K2SCl4IBr (I4)

This crystal was derived from K2SCl4Br2 (I4/m; itself a constructed crystal) by replacing 50% of the Br by I in an ordered pattern.

r2SCAN: meta-GGA DFT (our DFT code), gave the structure
HSE06: hybrid DFT (our DFT code), at the r2SCAN geometry
PBEsol: plane-wave DFT (our DFT code), relaxed for itself

Computing times, on virtual CPUs of a shared Intel Xeon server
Method | k-points | One run
r2SCAN (our DFT code) | 5×5×5 | 3.4 min on 1 CPU
PBEsol (our DFT code) | 5×5×5 | 89 s on 1 CPU
r2SCAN-L (VASP) | 5×5×5 | not given
TPSS (Quantum ESPRESSO) | 5×5×5 | not given
HSE06 (our DFT code) | 3×3×3 | 2.8 min on 1 CPU
M06 (VASP) | 3×3×3 | not given
One run is the wall time to compute the 9-atom cell from scratch, at fixed geometry with those k-points, plus any analysis of its bands, orbitals and charges, which differs between methods.

Spin-orbit coupling is left out of the properties listed below, though the crystal holds I. The formation energy's elemental references include the Br2 molecule, the I2 molecule and the S8 molecule.

Property | Method and value
Band gap (eV) | r2SCAN gives 1.75, HSE06 gives 2.16, PBEsol gives 1.51
Formation energy (eV/atom) | r2SCAN gives −1.066, PBEsol gives −1.003
Volume per atom (Å³) | r2SCAN gives 29.47, PBEsol gives 28.32
Mean static permittivity | r2SCAN gives 10.2

In r2SCAN the gap is indirect; the valence edge is mainly Cl p, Br p and I p. M06 typically makes a semiconductor's gap 0.5 eV too wide. The hybrid M06 in the program VASP disagrees on the band gap, giving 2.82 eV. r2SCAN+D4 in our DFT code has no result, as its dispersion term jumps near this geometry.

At 0 K, r2SCAN finds no imaginary vibration at the zone centre, though PBEsol finds a vibration that is very soft or unstable. Its r2SCAN energy of mixing from K2SCl4Br2 and K2SCl4I2 in the I4/m structure is +5 meV/atom.

data_K2SCl4IBr
_symmetry_space_group_name_H-M 'I4'
_symmetry_Int_Tables_number 79
_cell_length_a 7.166
_cell_length_b 7.166
_cell_length_c 10.33
_cell_angle_alpha 90
_cell_angle_beta 90
_cell_angle_gamma 90
loop_
_atom_site_label
_atom_site_fract_x
_atom_site_fract_y
_atom_site_fract_z
S1 0 0 0.9995
Cl1 0.3191 0.2287 0.4989
K1 0 0.5 0.2478
I1 0 0 0.2583
Br1 0 0 0.7512